Relaxed structures from a DFT study of interstitial H near the interface of amorphous HfO2 on amorphous InGaZn4O7

They can include metastable forms and reference structures, such as a clean host or a free molecule. Learned potentials proposed many of the starting structures, and made any amorphous part.

A periodic cell (11 Ga, 40 Hf, 11 In, 157 O and 44 Zn atoms), relaxed in r2SCAN:
263
Lattice="11 0 0 0 11 0 0 0 26.5684" pbc="T T T"
O 4.325 8.723 0.104
O 2.922 6.555 0.633
O 10.949 7.204 0.582
In 1.425 2.627 0.809
O 6.717 8.957 0.943
O 9.744 9.549 0.945
Zn 0.148 10.863 1.132
Zn 7.342 7.132 1.158
O 5.392 0.108 1.399
Zn 5.996 1.956 1.435
O 1.272 4.575 1.439
O 6.152 5.586 1.353
Zn 2.873 8.423 1.454
In 7.944 10.519 1.588
Zn 3.499 0.327 1.655
O 10.848 1.677 1.993
Zn 4.404 6.08 1.971
O 1.855 10.015 2.041
O 7.832 1.508 2.164
Zn 10.155 7.963 2.24
O 2.644 1.926 2.361
O 8.912 4.208 2.644
Zn 5.492 9.214 2.569
Ga 9.267 2.439 2.741
O 5.485 3.253 2.728
Zn 6.934 4.476 2.755
O 8.415 7.28 2.82
O 4.185 7.841 2.876
Zn 1.488 5.246 3.194
O 3.458 5.44 3.582
O 7.061 10.01 3.588
Zn 0.912 1.969 3.665
In 3.727 3.231 3.721
O 0.121 6.536 3.667
O 4.062 10.593 3.66
O 10.307 9.186 3.942
Ga 2.357 10.11 3.932
In 9.072 5.729 4.158
Zn 5.732 0.274 4.377
O 1.71 3.577 4.361
O 9.868 1.9 4.473
Zn 8.192 8.732 4.53
O 2.188 8.411 4.633
O 7.157 4.833 4.69
Ga 3.609 7.047 4.653
Zn 10.075 10.971 4.713
O 1.212 0.354 4.84
Ga 0.406 7.945 4.833
O 4.945 2.041 5.064
Zn 6.329 3.321 5.468
O 5.154 7.356 5.588
O 8.323 7.189 5.683
Zn 1.08 4.676 5.903
O 10.09 4.931 5.877
Zn 9.573 3.045 6.111
Zn 6.557 6.104 6.13
O 8.878 10.315 6.091
O 2.444 6.092 6.19
O 6.016 10.813 6.329
Ga 1.228 1.225 6.541
O 0.125 7.869 6.623
O 7.768 2.373 6.729
Zn 5.401 8.942 6.66
Zn 4.653 1.206 6.782
O 0.548 2.917 6.836
Ga 7.688 0.455 6.923
O 5.34 4.468 6.881
O 2.845 0.886 7.307
In 9.481 6.538 7.354
O 3.574 9.104 7.385
Zn 10.246 9.514 7.392
Zn 3.69 5.245 7.495
Zn 2.087 7.709 7.538
O 0.015 0.321 7.596
O 7.64 5.459 7.95
O 6.427 8.253 8.279
In 6.573 3.591 8.407
O 5.2 1.96 8.508
Ga 2.737 10.367 8.516
O 7.671 0.22 8.736
Zn 0.654 3.804 8.657
O 10.697 5.49 8.725
O 9.404 8.344 8.759
O 1.342 9.15 8.811
O 2.61 4.067 8.867
O 3.46 6.774 8.875
Zn 3.32 2.3 9.243
Zn 4.605 8.359 9.183
Ga 0.255 0.871 9.36
In 6.729 6.421 9.565
Zn 5.761 0.522 9.675
O 4.23 10.253 9.744
O 2.054 0.772 9.797
O 10.677 2.542 9.77
In 7.694 9.296 9.777
O 5.366 4.841 10.037
In 10.924 8.915 10.337
Zn 8.328 1.306 10.393
O 7.38 3.056 10.387
O 10.102 10.88 10.361
In 3.3 5.441 10.462
Ga 10.299 5.864 10.452
O 6.045 7.987 10.767
O 8.436 6.083 10.853
O 4.082 2.082 11.078
O 0.534 7.073 11.083
O 6.962 10.956 11.122
Zn 5.599 3.319 11.375
O 8.947 8.85 11.495
Zn 8.425 4.22 11.601
In 3.336 10.958 11.573
Zn 10.795 2.575 11.73
O 10.422 4.501 11.711
O 1.589 9.766 11.935
O 2.278 4.571 12.086
O 3.728 6.845 12.127
Zn 2.08 7.92 12.159
Zn 9.392 10.612 12.245
O 9.101 1.587 12.298
Zn 2.747 2.651 12.412
Ga 5.199 7.934 12.442
Zn 8.31 7.347 12.507
O 4.729 9.701 12.639
O 1.024 1.796 12.98
Zn 6.39 10.765 12.959
Zn 0.556 5.436 13.051
O 5.142 4.001 13.171
O 6.54 7.055 13.387
O 3.724 0.913 13.494
O 8.17 4.095 13.536
Zn 3.485 5.128 13.612
Zn 1.038 10.849 13.695
O 6.542 1.608 13.792
O 9.556 6.648 13.843
O 1.392 7.106 13.773
Ga 8.276 2.261 13.855
Zn 6.476 5.107 13.929
O 10.2 9.965 13.893
Zn 10.741 8.107 14.321
O 7.162 9.6 14.331
O 2.954 3.198 14.398
O 10.93 4.253 14.628
Zn 4.09 10.239 14.629
Hf 4.808 2.233 14.688
O 4.513 8.223 14.837
O 2.172 9.732 14.895
Hf 1.135 2.681 14.987
O 9.311 1.528 15.192
Hf 9.258 5.239 15.289
O 3.099 5.751 15.448
Hf 2.578 7.714 15.412
Hf 8.761 10.308 15.41
Hf 6.508 7.859 15.516
O 0.963 0.86 15.641
O 7.237 5.896 15.573
O 4.775 0.693 16.046
O 5.09 3.765 16.06
O 0.637 7.935 16.15
O 8.487 8.325 16.113
O 8.168 3.757 16.212
O 7.556 0.45 16.59
O 10.248 9.982 16.698
O 1.841 3.302 16.819
Hf 1.307 10.252 16.879
O 5.381 6.553 17.034
Hf 3.377 4.644 17.13
O 9.769 5.989 17.068
O 5.912 9.093 17.061
Hf 8.735 2.083 17.216
O 2.894 8.764 17.195
Hf 6.586 4.726 17.349
Hf 10.119 7.971 17.482
Hf 5.845 0.066 17.681
O 1.929 0.664 18.123
O 10.247 3.501 18.055
Hf 4.474 7.938 18.174
O 10.134 1.024 18.32
O 7.247 2.867 18.334
O 2.956 6.233 18.354
Hf 0.903 2.285 18.511
O 4.886 4.288 18.509
O 7.682 5.851 18.744
O 0.414 9.277 18.675
O 8.762 8.646 18.92
O 4.696 9.898 18.988
O 7.451 0.267 19.062
O 5.105 1.509 19.241
O 2.294 3.805 19.232
Hf 9.577 5.105 19.155
O 0.171 6.662 19.2
Hf 9.317 10.6 19.57
O 5.572 7.383 19.839
Hf 4.179 3.261 20.09
Hf 1.792 5.675 20.072
Hf 7.63 7.61 20.223
Hf 7.187 2 20.323
O 8.628 3.636 20.385
O 0.594 2.01 20.521
Hf 1.103 8.88 20.46
Hf 4.376 0.002 20.587
O 2.673 7.551 20.694
O 2.407 10.379 20.665
O 10.908 4.657 20.777
O 8.955 1.126 20.866
O 8.949 6.372 20.943
O 10.831 10.382 21.048
O 5.882 3.439 21.132
O 3.34 1.719 21.174
O 3.514 4.972 21.255
O 8.319 9.489 21.275
O 6.157 0.536 21.499
Hf 9.973 2.756 21.567
Hf 4.665 7.342 21.692
O 4.766 9.41 21.843
Hf 1.595 0.835 21.885
O 10.931 7.947 22.047
O 6.724 7.881 22.125
O 1.357 5.891 22.368
Hf 10.172 5.897 22.467
Hf 6.683 9.931 22.606
O 7.84 2.563 22.694
O 5.663 5.873 22.745
O 1.646 3.093 22.89
Hf 9.922 9.887 22.872
O 10.842 1.128 23.032
Hf 6.48 4.06 23.004
O 1.442 9.72 22.993
O 10.26 3.938 23.24
Hf 2.836 4.566 23.158
O 3.555 7.454 23.395
O 8.242 5.492 23.471
Hf 1.511 7.685 23.466
O 8.271 10.915 23.49
O 2.577 0.868 23.748
O 4.553 3.471 23.66
O 8.816 8.305 23.802
Hf 7.097 7.092 24.131
O 5.648 0.705 24.422
Hf 0.392 2.546 24.522
O 10.932 6.775 24.525
O 6.081 8.934 24.455
Hf 7.738 1.485 24.628
O 2.43 5.744 24.813
O 10.709 9.771 24.806
Hf 4.038 1.918 24.95
Zn 9.04 4.201 24.944
O 7.1 3.569 25.004
Hf 1.773 10.472 24.956
O 9.48 2.15 25.184
O 5.58 6.2 25.327
O 2.074 8.487 25.306
O 2.274 2.99 25.48
Hf 3.886 7.228 25.463
Hf 9.818 8.167 25.688
O 10.896 4.199 25.764
O 8.181 7.026 25.941
O 3.526 0.138 26.036
Hf 5.597 10.224 26.047
O 0.815 0.888 26.105
O 7.434 0.235 26.204
Zn 5.872 4.472 26.296
Hf 1.05 5.739 26.379
O 4.976 2.748 26.507

A periodic cell (22 Ga, 80 Hf, 22 In, 314 O and 88 Zn atoms), relaxed in HSE06:
526
Lattice="11 11 0 -11 11 0 0 0 26.5684" pbc="T T T"
O -6.602 8.617 0.112
O 4.398 8.617 0.112
O -0.05 7.113 0.546
O -0.05 18.113 0.546
O 2.953 6.483 0.642
O 2.953 17.483 0.642
In 1.47 2.516 0.848
In 1.47 13.516 0.848
O -4.217 8.969 0.896
O 6.783 8.969 0.896
O -1.28 9.496 0.878
O -1.28 20.496 0.878
Zn 0.164 10.789 1.048
Zn 0.164 21.788 1.048
Zn -3.657 7.1 1.099
Zn -3.657 18.1 1.099
O -4.832 5.544 1.312
O -4.832 16.544 1.312
Zn -8.139 8.38 1.399
Zn 2.861 8.38 1.399
Zn -5.099 12.793 1.415
Zn 5.901 12.793 1.415
O 1.299 4.48 1.464
O -9.134 9.972 1.496
O 1.866 9.972 1.496
O -5.84 10.979 1.502
O 5.16 10.979 1.502
O 1.299 15.48 1.464
In -3.009 10.511 1.557
In 7.991 10.511 1.557
Zn 4.416 6.024 1.95
Zn 4.416 17.024 1.95
O -0.132 1.586 2.019
O -0.132 12.586 2.019
Zn -0.827 7.917 2.181
Zn -7.677 11.074 2.167
Zn 3.323 11.074 2.167
Zn -0.826 18.917 2.181
O -3.18 12.431 2.281
O 7.82 12.431 2.281
Zn -5.453 9.166 2.473
Zn 5.547 9.166 2.473
O -8.376 12.876 2.476
O 2.624 12.876 2.476
O -5.606 14.229 2.585
O 5.394 14.229 2.585
O -2.11 4.117 2.693
Zn -4.089 4.369 2.702
O -2.11 15.117 2.693
Zn -4.089 15.369 2.702
Ga -1.697 2.358 2.763
O -2.567 7.237 2.78
O -6.754 7.825 2.84
O 4.246 7.825 2.84
Ga -1.697 13.358 2.763
O -2.567 18.236 2.78
Zn 1.479 5.18 3.212
Zn 1.478 16.18 3.212
O 3.459 5.446 3.617
O -3.945 9.957 3.563
O 7.055 9.957 3.563
O 3.459 16.446 3.617
Zn 0.987 1.854 3.722
O 0.115 6.503 3.666
Zn 0.987 12.854 3.722
In -7.263 14.221 3.736
In 3.737 14.221 3.736
O 0.115 17.503 3.666
O -0.732 9.165 3.923
O -0.732 20.165 3.923
O -7.013 10.579 4.015
O 3.987 10.579 4.015
In -1.96 5.698 4.127
In -1.96 16.698 4.127
O 1.732 3.54 4.437
Zn -2.788 8.655 4.402
Zn 8.212 8.655 4.402
Zn -5.215 11.223 4.395
Zn 5.785 11.223 4.395
O 1.732 14.54 4.437
O -1.037 1.876 4.499
Ga 3.668 7.1 4.54
O -1.037 12.876 4.499
Ga 3.668 18.1 4.54
O -3.918 4.881 4.624
O 2.201 8.345 4.607
O -3.918 15.881 4.624
O 2.201 19.345 4.607
Zn -0.861 10.938 4.724
Zn 10.139 10.938 4.724
Ga 0.409 7.944 4.781
Ga 0.409 18.944 4.781
O -5.987 13.082 5.041
O 5.012 13.082 5.041
O -9.72 11.309 5.102
O 1.28 11.309 5.102
Ga -8.26 10.036 5.18
Ga 2.74 10.036 5.18
Zn -4.641 14.373 5.503
Zn 6.359 14.373 5.503
O -2.727 7.191 5.668
O -5.946 7.405 5.693
O 5.055 7.405 5.693
O -2.727 18.191 5.668
Zn 1.032 4.674 5.927
O -0.97 4.953 5.862
Zn 1.031 15.674 5.927
O -0.97 15.953 5.862
Zn -1.439 3.055 6.098
Zn -4.481 6.15 6.086
O -2.092 10.438 6.125
O 8.908 10.438 6.125
Zn -1.439 14.055 6.098
Zn -4.481 17.15 6.086
O 2.325 6.06 6.351
O -4.983 10.861 6.383
O 6.018 10.861 6.383
O 2.325 17.06 6.351
O 0.065 7.934 6.577
O 0.065 18.934 6.577
Ga 1.19 1.343 6.66
Ga 1.19 12.343 6.66
O -3.234 13.43 6.745
O 7.766 13.43 6.745
Zn -5.642 8.995 6.767
Zn 5.358 8.995 6.767
Zn -6.328 12.311 6.774
Zn 4.672 12.311 6.774
O 0.452 2.98 6.932
O -7.682 9.535 6.889
O 3.318 9.535 6.889
O 0.452 13.98 6.932
O -5.641 15.525 6.902
O 5.359 15.525 6.902
Ga -3.314 11.52 6.952
Ga 7.686 11.52 6.952
In -1.543 6.566 7.323
In -1.543 17.566 7.323
Zn -0.822 9.566 7.367
O -8.145 12.144 7.42
O 2.855 12.144 7.42
Zn -0.822 20.566 7.367
Zn 3.697 5.292 7.502
Zn 3.697 16.292 7.502
Zn 1.955 7.612 7.593
Zn 1.955 18.611 7.593
O 0.142 0.273 7.73
O 0.142 11.273 7.73
O -3.368 5.536 7.999
O -3.368 16.536 7.999
O -4.659 8.35 8.37
O 6.341 8.35 8.37
In -4.419 14.671 8.433
In 6.581 14.671 8.433
Ga -8.333 10.455 8.476
Ga 2.667 10.454 8.476
O -5.752 13.03 8.506
O 5.249 13.03 8.506
Zn 0.646 3.892 8.726
O -0.323 5.576 8.735
Zn 0.646 14.892 8.726
O -0.323 16.576 8.735
O -1.608 8.392 8.754
O -3.298 11.266 8.759
O 7.702 11.266 8.759
O -1.608 19.392 8.754
O 2.61 4.142 8.925
O 3.505 6.891 8.879
O 1.479 9.069 8.851
O 2.61 15.142 8.925
O 3.505 17.891 8.879
O 1.479 20.069 8.851
Zn -7.674 13.352 9.218
Zn 3.326 13.352 9.218
Ga 0.259 0.919 9.457
Zn -6.367 8.357 9.484
Zn 4.633 8.357 9.484
Ga 0.259 11.919 9.457
In -4.259 6.467 9.62
O -6.802 10.254 9.607
O 4.198 10.254 9.607
Zn -5.255 11.541 9.621
Zn 5.744 11.541 9.621
In -4.259 17.467 9.62
O -0.3 2.588 9.82
In -3.296 9.348 9.807
In 7.704 9.348 9.807
O -8.944 11.765 9.843
O 2.056 11.765 9.843
O -0.3 13.588 9.82
O -5.638 15.902 10.043
O 5.362 15.902 10.043
In -0.063 8.939 10.288
In -0.063 19.939 10.288
O -0.871 10.871 10.395
O 10.129 10.87 10.395
Zn -2.741 12.359 10.439
Zn 8.259 12.359 10.439
O -3.629 14.128 10.407
O 7.371 14.128 10.407
In 3.315 5.508 10.467
Ga -0.726 5.926 10.466
In 3.315 16.508 10.467
Ga -0.726 16.927 10.466
O -2.571 6.123 10.885
O -4.933 7.993 10.87
O 6.067 7.993 10.87
O -2.571 17.123 10.885
O -6.918 13.091 11.048
O 4.082 13.091 11.048
O 0.513 7.131 11.077
O -4.091 10.987 11.096
O 6.909 10.987 11.096
O 0.513 18.131 11.077
Zn -5.425 14.352 11.371
Zn 5.575 14.352 11.371
O -2.068 8.869 11.49
In -7.665 10.984 11.54
In 3.335 10.984 11.54
O -2.068 19.869 11.49
Zn -2.575 4.274 11.639
Zn -2.575 15.274 11.639
O -0.577 4.56 11.715
O -0.577 15.56 11.715
Zn -0.234 2.632 11.777
Zn -0.234 13.632 11.777
O -9.398 9.813 11.941
O 1.602 9.813 11.941
O 2.305 4.609 12.087
O 3.711 6.923 12.07
O 2.305 15.609 12.087
O 3.711 17.923 12.07
Zn 2.053 7.962 12.17
Zn -1.577 10.62 12.244
Zn 9.423 10.62 12.244
Zn 2.053 18.962 12.17
O -1.918 12.602 12.296
O 9.082 12.603 12.296
Zn -8.249 13.677 12.403
Zn 2.751 13.677 12.403
Zn -2.698 7.392 12.552
Ga -5.835 7.955 12.581
Ga 5.165 7.955 12.581
O -6.285 9.744 12.591
O 4.715 9.744 12.591
Zn -2.698 18.392 12.552
Zn -4.627 10.79 12.946
Zn 6.373 10.79 12.946
O 1.024 1.841 12.975
O 1.024 12.841 12.975
Zn 0.55 5.459 13.079
Zn 0.55 16.459 13.079
O -5.855 15.019 13.174
O 5.145 15.019 13.174
O -4.457 7.035 13.428
O 6.543 7.035 13.428
O -7.277 11.944 13.46
O 3.723 11.944 13.46
O -2.821 4.105 13.562
Zn 3.479 5.11 13.635
O -2.821 15.105 13.562
Zn 3.479 16.11 13.635
Zn -9.952 10.867 13.696
Zn 1.048 10.867 13.696
O 1.392 7.128 13.781
O -4.46 12.624 13.785
O 6.54 12.624 13.785
O 1.392 18.128 13.781
O -1.448 6.663 13.887
O -0.798 9.977 13.882
Ga -2.732 13.277 13.864
Ga 8.268 13.277 13.864
O -1.448 17.663 13.887
O -0.798 20.977 13.882
Zn -4.51 5.092 13.981
Zn -4.511 16.092 13.981
Zn -0.255 8.127 14.34
O -3.831 9.598 14.289
O 7.169 9.598 14.289
Zn -0.255 19.127 14.34
O 2.953 3.203 14.406
O 2.953 14.203 14.406
O -0.074 4.271 14.64
Zn -6.927 10.268 14.613
Zn 4.073 10.268 14.613
O -0.074 15.271 14.64
O -6.486 8.209 14.727
O 4.514 8.209 14.727
Hf -6.194 13.241 14.682
Hf 4.806 13.241 14.682
O -8.816 9.731 14.901
O 2.184 9.731 14.901
Hf 1.132 2.695 14.985
Hf 1.132 13.695 14.985
O -1.7 12.533 15.186
O 9.3 12.533 15.186
Hf -1.722 5.264 15.355
O 3.099 5.762 15.448
Hf 2.576 7.72 15.427
Hf -2.258 10.333 15.38
Hf 8.742 10.333 15.38
Hf -1.722 16.264 15.355
O 3.099 16.762 15.448
Hf 2.576 18.72 15.427
Hf -4.492 7.852 15.53
Hf 6.508 7.852 15.53
O -3.733 5.901 15.617
O -10.028 11.862 15.598
O 0.972 11.862 15.598
O -3.733 16.901 15.617
O -6.23 11.697 16.021
O 4.77 11.697 16.021
O -5.901 14.775 16.041
O 5.099 14.775 16.041
O -2.528 8.352 16.113
O -2.528 19.352 16.113
O -2.808 3.769 16.237
O 0.644 7.95 16.163
O -2.808 14.769 16.237
O 0.644 18.95 16.163
O -0.752 10.002 16.625
O -3.464 11.467 16.553
O 7.536 11.467 16.553
O -0.752 21.002 16.625
O 1.823 3.315 16.808
O 1.823 14.315 16.808
Hf -9.695 10.28 16.867
Hf 1.305 10.28 16.867
O -5.615 6.574 17.017
O 5.385 6.574 17.017
O -5.128 9.107 17.01
O 5.872 9.107 17.01
Hf 3.38 4.63 17.126
O -1.181 6.033 17.135
Hf 3.38 15.63 17.126
O -1.181 17.033 17.135
O -8.1 8.769 17.195
O 2.9 8.769 17.195
Hf -2.273 13.075 17.227
Hf 8.727 13.075 17.227
Hf -4.408 4.717 17.376
Hf -4.408 15.717 17.376
Hf -0.906 8.042 17.468
Hf -0.906 19.042 17.468
Hf -5.154 11.074 17.669
Hf 5.846 11.074 17.669
O -0.757 3.512 18.057
O -9.065 11.703 18.078
O 1.935 11.703 18.078
O -0.757 14.512 18.057
Hf -6.525 7.928 18.188
Hf 4.475 7.928 18.188
O -0.855 1.036 18.298
O 2.977 6.224 18.318
O -0.855 12.036 18.298
O -3.762 13.859 18.33
O 7.237 13.859 18.33
O 2.977 17.224 18.318
Hf 0.9 2.306 18.513
Hf 0.9 13.306 18.513
O -6.12 15.26 18.498
O 4.88 15.26 18.498
O 0.322 9.397 18.646
O 0.322 20.397 18.646
O -3.323 5.807 18.744
O -3.323 16.807 18.744
O -2.253 8.664 18.92
O -2.253 19.664 18.92
O -6.269 9.879 18.967
O 4.731 9.879 18.967
O -3.511 11.284 19.012
O 7.489 11.284 19.012
O 2.316 3.797 19.207
Hf -1.454 5.093 19.189
O -5.916 12.484 19.211
O 5.084 12.484 19.211
O 2.316 14.797 19.207
Hf -1.454 16.093 19.189
O 0.307 6.864 19.341
O 0.307 17.864 19.341
Hf -1.645 10.604 19.569
Hf 9.355 10.604 19.569
O -5.366 7.424 19.834
O 5.634 7.424 19.834
Hf 1.849 5.675 20.078
Hf -6.821 14.222 20.087
Hf 4.179 14.222 20.087
Hf 1.849 16.675 20.078
Hf -3.341 7.683 20.295
Hf 7.659 7.683 20.295
Hf -3.802 12.978 20.317
Hf 7.199 12.977 20.317
O -2.355 3.624 20.375
Hf 1.062 8.758 20.37
O -2.355 14.624 20.375
Hf 1.062 19.759 20.37
O 0.624 1.992 20.517
O 0.624 12.992 20.517
O 2.754 7.564 20.62
O -8.609 10.3 20.567
O 2.391 10.3 20.567
Hf -6.652 10.964 20.556
Hf 4.348 10.964 20.556
O 2.754 18.564 20.62
O -0.06 4.669 20.725
O -0.06 15.669 20.725
O -2.024 12.114 20.847
O 8.976 12.114 20.847
O -2.017 6.395 20.924
O -2.017 17.395 20.924
O -0.129 10.331 21.052
O -5.111 14.406 21.105
O 5.889 14.406 21.105
O -0.129 21.331 21.052
O 3.563 4.984 21.186
O -7.678 12.658 21.177
O 3.322 12.657 21.177
O 3.562 15.984 21.186
O -2.652 9.507 21.286
O 8.348 9.507 21.286
O -4.849 11.51 21.428
O 6.151 11.51 21.428
Hf -0.994 2.727 21.568
Hf -0.994 13.727 21.568
Hf -6.312 7.382 21.668
Hf 4.688 7.382 21.668
Hf -9.426 11.704 21.834
Hf 1.574 11.704 21.834
O -6.29 9.438 21.892
O 4.71 9.438 21.892
O -0.051 7.981 22.066
O -0.051 18.981 22.066
O -4.292 7.978 22.157
O 6.708 7.978 22.157
O 1.399 5.94 22.308
O 1.399 16.94 22.308
Hf -0.777 5.884 22.452
Hf -0.777 16.884 22.452
O -5.265 5.881 22.641
O 5.735 5.881 22.641
Hf -4.408 10.032 22.712
Hf 6.592 10.032 22.712
O -3.156 13.528 22.661
O 7.844 13.528 22.661
Hf -1.121 9.856 22.845
Hf -1.121 20.856 22.845
O -0.16 1.154 22.941
O -0.16 12.154 22.941
O 1.737 3.265 22.977
O -9.374 9.721 23.006
O 1.626 9.721 23.006
O 1.737 14.265 22.977
Hf -4.463 15.066 22.962
Hf 6.537 15.066 22.962
Hf 2.957 4.688 23.137
Hf 2.957 15.688 23.137
O -0.703 3.938 23.189
O -0.703 14.938 23.189
O -2.728 5.487 23.424
O 3.556 7.27 23.354
O -2.728 16.487 23.424
O 3.556 18.27 23.354
Hf 1.528 7.708 23.46
Hf 1.528 18.708 23.46
O -2.721 10.881 23.554
O 8.279 10.88 23.554
O -6.381 14.484 23.628
O 4.619 14.484 23.628
O -2.171 8.269 23.788
O -8.645 11.994 23.777
O 2.355 11.994 23.777
O -2.171 19.269 23.788
Hf -3.89 7.072 24.091
Hf -3.89 18.072 24.091
O -5.273 11.592 24.228
O 5.727 11.592 24.228
Hf 0.541 2.467 24.486
O -0.043 6.719 24.475
O -4.946 8.887 24.491
O 6.054 8.887 24.491
Hf 0.541 13.467 24.486
O -0.042 17.719 24.475
Hf -3.246 12.505 24.64
Hf 7.754 12.505 24.64
O -0.219 9.662 24.735
O -0.219 20.662 24.735
Hf -6.945 12.885 24.847
Hf 4.055 12.885 24.847
Zn -1.863 4.136 24.882
O 2.457 5.678 24.858
Zn -1.863 15.136 24.882
O 2.457 16.678 24.858
Hf -9.162 10.434 24.992
Hf 1.838 10.434 24.992
O -3.821 14.575 24.954
O 7.179 14.575 24.954
O -1.461 2.1 25.095
O -1.461 13.1 25.095
O -5.405 6.119 25.249
O 5.595 6.119 25.249
O 2.15 8.415 25.273
O 2.15 19.415 25.273
Hf -7.093 7.162 25.457
Hf 3.907 7.162 25.457
O 2.396 2.898 25.598
Hf -1.151 8.093 25.64
O 2.396 13.898 25.598
Hf -1.151 19.093 25.64
O -0.013 4.105 25.732
O -7.336 11.023 25.742
O 3.664 11.023 25.742
O -0.013 15.105 25.732
O -2.808 6.99 25.904
O -2.808 17.99 25.904
O 0.816 0.88 26.045
Hf -5.439 10.186 26.047
Hf 5.561 10.186 26.047
O 0.816 11.88 26.045
O -3.715 11.385 26.302
O 7.285 11.385 26.302
Zn -5.092 15.4 26.252
Zn 5.908 15.4 26.252
Hf 1.089 5.64 26.395
O -5.889 13.601 26.365
O 5.111 13.601 26.365
Hf 1.089 16.64 26.395
